Relaxed point defects in Li6Nb2O7 (P-1)

Each is one defect in a periodic cell, named by the atoms that it adds and removes. Nearby atoms may have rearranged, and its site needn't be the most stable one. Unless it was free, the lattice is the bulk crystal's, which may come from another functional.

One interstitial H atom (HLi36Nb12O42, charge +1), loosely relaxed in r2SCAN:
91
Lattice="5.9267 -5.0995 5.6164 7.2183 -5.0143 -5.5396 2.3148 10.2467 0.1424" pbc="T T T"
O 8.232 -2.488 -4.195
O 9.388 2.577 -4.125
Li 7.261 -0.631 -3.754
Li 8.536 4.573 -3.6
O 5.656 -3.76 -3.491
O 6.801 1.342 -3.469
Li 4.877 -2.073 -3.058
Li 9.957 -2.07 -2.972
Li 6.181 3.109 -2.911
Li 11.211 3.369 -2.806
H 8.207 -4.988 -2.667
Li 7.527 -3.083 -2.42
Li 8.721 2.262 -2.341
O 6.692 -1.166 -1.953
O 10.716 -6.265 -1.898
O 11.854 -1.12 -1.877
O 7.874 3.959 -1.855
Li 10.194 -4.347 -1.727
Li 6.353 0.84 -1.691
Li 11.447 0.852 -1.553
Li 7.475 5.906 -1.532
O 4.197 -2.38 -1.261
O 9.299 -2.41 -1.162
O 5.316 2.715 -1.196
O 10.472 2.69 -1.096
Li 9.705 4.615 -0.982
Li 3.228 -0.526 -0.896
Li 12.506 -5.586 -0.785
Li 8.526 -0.563 -0.765
O 2.742 1.314 -0.789
Li 4.576 4.598 -0.769
O 11.853 -3.755 -0.68
Li 13.726 -0.457 -0.658
O 7.885 1.316 -0.675
O 3.918 6.41 -0.698
O 6.757 -3.613 -0.593
O 13.05 1.35 -0.596
Nb 10.025 -6.965 -0.253
Nb 5.859 -1.689 -0.332
Nb 1.999 3.255 -0.304
Nb 11.188 -1.773 -0.238
Nb 7.188 3.304 -0.178
Nb 3.178 8.367 -0.175
O 0.006 0.019 0.002
O 5.147 0.064 0.038
O 9.18 -5.038 0.154
O 10.285 0.063 0.208
O 6.345 5.213 0.159
Nb 4.28 1.99 0.42
Nb 12.309 -8.23 0.464
Nb 8.453 -3.302 0.492
Nb 13.453 -3.085 0.484
Nb 9.455 1.984 0.524
Nb 5.426 7.06 0.586
O 7.517 -1.347 0.812
O 2.48 -1.204 0.809
O 11.587 -6.267 0.934
Li 5.787 -4.427 0.944
O 3.572 3.925 0.905
O 12.738 -1.131 1.008
O 8.736 3.952 1.025
Li 2.897 5.738 0.978
Li 11.079 -4.423 1.074
Li 6.998 0.699 1.052
Li 12.088 0.675 1.111
Li 1.687 0.559 1.185
O 10.112 -2.603 1.427
O 4.999 -2.542 1.364
O 6.164 2.547 1.426
O 11.317 2.57 1.527
Li 3.976 -0.66 1.848
Li 9.134 -0.63 1.85
Li 7.961 -5.805 1.857
Li 5.162 4.451 1.878
O 7.624 -3.826 2.129
O 3.681 1.292 2.103
O 8.679 1.29 2.155
O 4.751 6.421 2.212
Li 6.778 -2.144 2.549
Li 7.92 3.008 2.663
Li 4.315 -2.926 3.149
Li 5.336 2.136 3.141
Li 9.457 -2.873 3.222
Li 10.582 2.221 3.283
O 8.622 -1.195 3.64
O 9.846 3.927 3.782
Li 7.065 -4.373 3.955
Li 8.245 0.744 3.974
O 6.064 -2.445 4.344
O 7.24 2.706 4.426
O 7.082 0.04 5.651

One interstitial H atom (HLi72Nb24O84, charge -1), relaxed in r2SCAN:
181
Lattice="-7.4681 -10.291 -0.2154 -6.4449 -0.1294 11.083 -7.9918 10.1581 -0.0037" pbc="T T T"
O -11.456 -5.205 -0.202
O -15.452 -0.128 -0.218
O -10.304 -0.088 -0.135
Nb -8.32 -8.391 0.141
Nb -12.321 -3.318 0.143
Nb -7.17 -3.274 0.2
Nb -11.17 1.811 0.214
Nb -6.007 1.842 0.281
Nb -10.016 6.922 0.269
O -9.015 -6.428 0.631
O -13.033 -1.344 0.634
O -11.825 3.782 0.636
Li -9.662 -4.603 0.719
O -7.884 -1.301 0.694
Li -13.691 0.488 0.695
O -2.729 -1.265 0.764
Li -8.54 0.517 0.762
Li -3.384 0.562 0.831
O -6.725 3.815 0.776
Li -7.385 5.642 0.833
Li -4.631 -4.625 1.012
O -6.449 -7.815 1.111
O -10.454 -2.733 1.128
O -5.312 -2.653 1.186
O -9.28 2.385 1.204
O -4.132 2.427 1.271
O -8.126 7.51 1.272
Li -7.311 -5.833 1.639
Li -11.461 -0.79 1.58
Li -10.286 4.329 1.646
Li -6.298 -0.796 1.655
Li -5.149 4.368 1.72
Li -9.151 9.444 1.718
O -9.011 -9.061 1.809
O -13.017 -3.98 1.811
O -7.898 -3.924 1.859
O -11.849 1.173 1.887
O -6.695 1.178 1.951
O -10.654 6.278 1.96
Li -9.741 -7.337 2.322
Li -13.813 -2.285 2.296
Li -8.619 -2.224 2.377
Li -3.52 -2.209 2.441
Li -7.491 2.874 2.437
Li -12.637 3.092 2.402
H -5.344 -5.177 2.664
Li -6.043 -3.288 2.923
Li -11.192 -3.071 2.887
Li -15.164 2.011 2.882
Li -10.064 2.027 2.947
Li -4.871 2.088 3.027
Li -8.944 7.139 3.001
O -8.029 -6.476 3.364
O -11.988 -1.375 3.372
O -6.834 -1.371 3.437
O -10.786 3.726 3.465
O -5.666 3.783 3.512
O -9.672 8.864 3.514
Li -9.533 -9.642 3.605
Li -13.534 -4.565 3.604
Li -8.397 -4.526 3.678
Li -12.385 0.599 3.668
Li -7.222 0.593 3.743
Li -11.375 5.636 3.684
O -10.557 -7.707 4.052
O -14.551 -2.624 4.052
O -9.403 -2.582 4.12
O -13.371 2.455 4.137
O -8.229 2.536 4.196
O -12.235 7.617 4.212
Li -14.053 4.428 4.31
Li -11.298 -5.839 4.491
O -11.958 -4.012 4.547
Li -15.299 -0.76 4.492
Li -10.143 -0.715 4.561
Li -4.992 -0.685 4.628
O -15.954 1.068 4.559
O -10.799 1.104 4.63
Li -9.021 4.406 4.605
O -6.858 -3.979 4.687
O -5.65 1.147 4.69
O -9.669 6.231 4.693
Nb -12.676 -2.039 5.042
Nb -8.667 -7.12 5.054
Nb -7.513 -2.008 5.109
Nb -11.513 3.076 5.123
Nb -6.362 3.121 5.18
Nb -10.363 8.193 5.182
O -9.545 -5.239 5.408
O -13.541 -0.164 5.415
O -8.379 -0.109 5.459
O -3.231 -0.07 5.541
O -12.369 4.955 5.517
O -7.227 5.008 5.525
Nb -11.556 -8.475 5.676
Nb -15.559 -3.398 5.668
Nb -10.397 -3.344 5.755
Nb -14.39 1.745 5.752
Nb -9.236 1.774 5.822
Nb -13.243 6.848 5.824
O -12.268 -6.499 6.168
Li -12.929 -4.674 6.231
O -16.267 -1.425 6.167
O -11.112 -1.373 6.244
Li -16.923 0.4 6.233
Li -7.773 -4.64 6.311
O -5.962 -1.334 6.318
Li -11.778 0.445 6.306
O -15.126 3.689 6.276
O -9.946 3.744 6.319
Li -6.618 0.49 6.376
Li -10.624 5.565 6.366
O -9.685 -7.903 6.667
O -13.676 -2.819 6.663
O -8.533 -2.75 6.749
O -12.505 2.299 6.753
O -7.359 2.36 6.812
O -11.357 7.438 6.821
Li -10.694 -5.943 7.114
Li -14.692 -0.863 7.111
Li -9.533 -0.827 7.19
Li -13.532 4.263 7.166
O -12.25 -9.131 7.348
O -16.236 -4.051 7.348
Li -8.378 4.302 7.258
Li -12.374 9.375 7.257
O -11.098 -4.002 7.42
O -15.076 1.069 7.425
O -9.915 1.12 7.498
O -13.926 6.21 7.509
Li -13.011 -7.423 7.84
Li -17.027 -2.355 7.833
Li -11.86 -2.298 7.915
Li -15.858 2.764 7.914
Li -6.72 -2.256 7.984
Li -10.709 2.817 7.986
Li -14.419 -3.144 8.42
Li -18.408 1.929 8.422
Li -9.27 -3.091 8.491
Li -13.268 1.971 8.491
Li -8.101 2.028 8.573
Li -12.116 7.096 8.566
O -11.203 -6.537 8.897
O -15.213 -1.447 8.908
O -10.052 -1.396 8.981
O -14.03 3.675 8.986
Li -12.754 -9.701 9.149
Li -16.75 -4.628 9.148
O -8.892 3.724 9.059
O -12.878 8.804 9.058
Li -11.596 -4.59 9.24
Li -15.596 0.5 9.217
Li -10.436 0.536 9.295
Li -14.434 5.617 9.292
O -13.771 -7.765 9.585
O -17.769 -2.686 9.594
O -12.623 -2.626 9.653
O -16.595 2.424 9.657
O -11.452 2.492 9.744
O -15.443 7.576 9.739
Li -14.504 -5.892 10.04
Li -18.51 -0.817 10.031
O -15.182 -4.071 10.088
O -10.002 -4.016 10.131
Li -13.35 -0.772 10.1
O -19.166 1.008 10.088
Li -17.356 4.313 10.095
Li -8.206 -0.727 10.173
O -14.016 1.046 10.162
O -8.861 1.099 10.239
Li -12.199 4.347 10.176
O -12.86 6.172 10.239
Nb -11.885 -7.175 10.583
Nb -15.892 -2.101 10.584
Nb -10.738 -2.072 10.654
Nb -14.731 3.017 10.652
Nb -9.569 3.071 10.739
Nb -13.572 8.148 10.731
O -12.759 -5.281 10.89
O -11.587 -0.162 10.991
O -15.582 4.912 10.998
